Relaxed structures from a DFT study of Al(Me-amd) adsorbed on Al/Co-terminated CoAl(110)

They can include metastable forms and reference structures, such as a clean host or a free molecule. Learned potentials proposed many of the starting structures, and made any amorphous part.

A slab (Al33C4Co32H9N2), relaxed in rev-vdW-DF2 with the first 32 atoms held:
80
Lattice="9.8332 0 0 -3.2777 9.2708 0 0 0 25" pbc="T T F"
Al 0 0 6
Co 2.458 0 6
Al 4.917 0 6
Co 7.375 0 6
Co -0.819 2.318 6
Al 1.639 2.318 6
Co 4.097 2.318 6
Al 6.555 2.318 6
Al -1.639 4.635 6
Co 0.819 4.635 6
Al 3.278 4.635 6
Co 5.736 4.635 6
Co -2.458 6.953 6
Al 0 6.953 6
Co 2.458 6.953 6
Al 4.917 6.953 6
Co 0.819 1.159 8.007
Al 3.278 1.159 8.007
Co 5.736 1.159 8.007
Al 8.194 1.159 8.007
Al 0 3.477 8.007
Co 2.458 3.477 8.007
Al 4.917 3.477 8.007
Co 7.375 3.477 8.007
Co -0.819 5.794 8.007
Al 1.639 5.794 8.007
Co 4.097 5.794 8.007
Al 6.555 5.794 8.007
Al -1.639 8.112 8.007
Co 0.819 8.112 8.007
Al 3.278 8.112 8.007
Co 5.736 8.112 8.007
Al 0 -0.001 10.03
Co 2.451 -0.001 10.002
Al 4.907 0.006 10.018
Co 7.379 0.001 9.993
Co -0.817 2.31 10.001
Al 1.639 2.317 10.028
Co 4.095 2.325 10.001
Al 6.556 2.317 10.012
Al -1.629 4.628 10.017
Co 0.827 4.635 10.001
Al 3.278 4.635 10.028
Co 5.733 4.633 9.992
Co 2.458 6.949 9.993
Co -2.458 6.957 9.993
Al 0 6.953 10.013
Al 4.917 6.953 10.024
Co 5.731 1.188 11.937
Co 7.38 3.446 11.937
Co -0.79 5.799 11.937
Co 0.79 8.106 11.938
Co 0.816 1.153 11.956
Co 2.463 3.482 11.955
Co 4.114 5.816 11.986
Al 6.603 5.759 12.046
Al 3.231 8.145 12.049
Co 5.718 8.087 11.993
Al 3.279 1.158 12.137
Al -0.001 3.477 12.137
Al 8.192 1.128 12.172
Al 4.919 3.505 12.171
Al 1.666 5.805 12.17
Al -1.666 8.099 12.172
Al 4.922 6.951 13.944
H 7.558 5.237 15.148
H 2.22 8.546 15.196
N 5.81 6.285 15.535
N 3.956 7.461 15.54
C 6.925 5.499 16.008
C 2.756 8.089 16.039
C 4.839 6.799 16.298
H 6.603 4.554 16.48
H 2.07 7.363 16.515
H 7.554 6.054 16.727
H 2.975 8.887 16.77
C 4.721 6.652 17.781
H 3.796 6.108 18.028
H 5.574 6.112 18.206
H 4.648 7.642 18.255

A slab (Al33C4Co32H9N2), relaxed in rev-vdW-DF2 with the first 32 atoms held:
80
Lattice="9.8332 0 0 -3.2777 9.2708 0 0 0 25" pbc="T T F"
Al 0 0 6
Co 2.458 0 6
Al 4.917 0 6
Co 7.375 0 6
Co -0.819 2.318 6
Al 1.639 2.318 6
Co 4.097 2.318 6
Al 6.555 2.318 6
Al -1.639 4.635 6
Co 0.819 4.635 6
Al 3.278 4.635 6
Co 5.736 4.635 6
Co -2.458 6.953 6
Al 0 6.953 6
Co 2.458 6.953 6
Al 4.917 6.953 6
Co 0.819 1.159 8.007
Al 3.278 1.159 8.007
Co 5.736 1.159 8.007
Al 8.194 1.159 8.007
Al 0 3.477 8.007
Co 2.458 3.477 8.007
Al 4.917 3.477 8.007
Co 7.375 3.477 8.007
Co -0.819 5.794 8.007
Al 1.639 5.794 8.007
Co 4.097 5.794 8.007
Al 6.555 5.794 8.007
Al -1.639 8.112 8.007
Co 0.819 8.112 8.007
Al 3.278 8.112 8.007
Co 5.736 8.112 8.007
Al 0 0 10.024
Co 2.458 0.004 9.993
Al 4.916 0 10.012
Co -0.816 2.32 9.992
Al 1.639 2.318 10.028
Co 4.089 2.318 10.001
Al 6.545 2.325 10.017
Al -1.639 4.636 10.013
Co 0.821 4.628 10.001
Al 3.278 4.636 10.028
Co 5.733 4.643 10.001
Al 0.009 6.947 10.018
Co 2.466 6.954 10.001
Al 4.916 6.954 10.029
Co 7.371 6.952 9.993
Co 4.096 9.267 9.992
Co 5.706 1.154 11.937
Co 7.37 3.507 11.937
Co -0.816 5.766 11.938
Co 0.848 8.118 11.938
Co 0.802 1.136 11.988
Al 8.145 1.193 12.044
Co 2.454 3.471 11.956
Co 4.1 5.8 11.956
Co 5.752 8.137 11.991
Al 4.917 3.476 12.137
Al 1.637 5.795 12.137
Al -1.592 8.08 12.05
Al 3.25 1.147 12.171
Al -0.003 3.448 12.17
Al 6.557 5.824 12.172
Al 3.304 8.124 12.172
Al 9.822 0.003 13.943
H 7.353 1.976 15.138
H -0.772 7.43 15.2
N 8.961 0.72 15.523
N -2.4 8.666 15.553
C 7.929 1.611 15.999
C -1.297 7.881 16.055
C 0.027 0.107 16.301
H 8.344 2.492 16.522
H -0.564 8.493 16.609
H 7.223 1.104 16.682
H -1.633 7.057 16.71
C 0.077 0.235 17.79
H 0.489 1.22 18.062
H 8.899 0.177 18.215
H -2.571 8.731 18.241

A slab (Al33C4Co32H9N2), relaxed in rev-vdW-DF2 with the first 32 atoms held:
80
Lattice="9.8332 0 0 -3.2777 9.2708 0 0 0 25" pbc="T T F"
Al 0 0 6
Co 2.458 0 6
Al 4.917 0 6
Co 7.375 0 6
Co -0.819 2.318 6
Al 1.639 2.318 6
Co 4.097 2.318 6
Al 6.555 2.318 6
Al -1.639 4.635 6
Co 0.819 4.635 6
Al 3.278 4.635 6
Co 5.736 4.635 6
Co -2.458 6.953 6
Al 0 6.953 6
Co 2.458 6.953 6
Al 4.917 6.953 6
Co 0.819 1.159 8.007
Al 3.278 1.159 8.007
Co 5.736 1.159 8.007
Al 8.194 1.159 8.007
Al 0 3.477 8.007
Co 2.458 3.477 8.007
Al 4.917 3.477 8.007
Co 7.375 3.477 8.007
Co -0.819 5.794 8.007
Al 1.639 5.794 8.007
Co 4.097 5.794 8.007
Al 6.555 5.794 8.007
Al -1.639 8.112 8.007
Co 0.819 8.112 8.007
Al 3.278 8.112 8.007
Co 5.736 8.112 8.007
Co 2.466 0 10.001
Al 4.917 0 10.028
Co -0.819 2.322 9.993
Al 1.639 2.318 10.012
Co 4.097 2.314 9.992
Al 6.555 2.318 10.024
Al -1.639 4.636 10.029
Co 0.812 4.635 10.001
Al 3.268 4.643 10.017
Co 5.74 4.637 9.993
Co -2.456 6.946 10.001
Al 0 6.953 10.028
Co 2.456 6.96 10.001
Al 4.917 6.953 10.013
Al -3.268 9.264 10.018
Co 4.093 9.269 9.993
Co 0.849 1.164 11.937
Co 2.429 3.471 11.937
Co 4.093 5.824 11.938
Co 5.741 8.083 11.938
Al 8.242 1.125 12.047
Co 5.752 1.183 11.988
Al 4.869 3.51 12.047
Co 7.358 3.453 11.99
Co -0.823 5.789 11.956
Co 0.824 8.118 11.956
Al 1.64 5.794 12.137
Al -1.64 8.113 12.137
Al 3.305 1.171 12.171
Al -0.027 3.465 12.171
Al 6.553 5.765 12.171
Al 3.28 8.141 12.171
Al 6.557 2.32 13.943
H 9.066 0.428 15.184
H 4.012 4.156 15.158
N 7.423 1.647 15.537
N 5.652 2.945 15.539
C 8.483 0.805 16.037
C 4.536 3.725 16.022
C 6.517 2.269 16.303
H 3.807 3.114 16.582
H 4.82 9.201 16.59
H 9.177 1.355 16.698
H 4.859 4.563 16.666
C 6.486 2.187 17.795
H 6.189 1.173 18.105
H 7.488 2.372 18.209
H 5.779 2.905 18.225
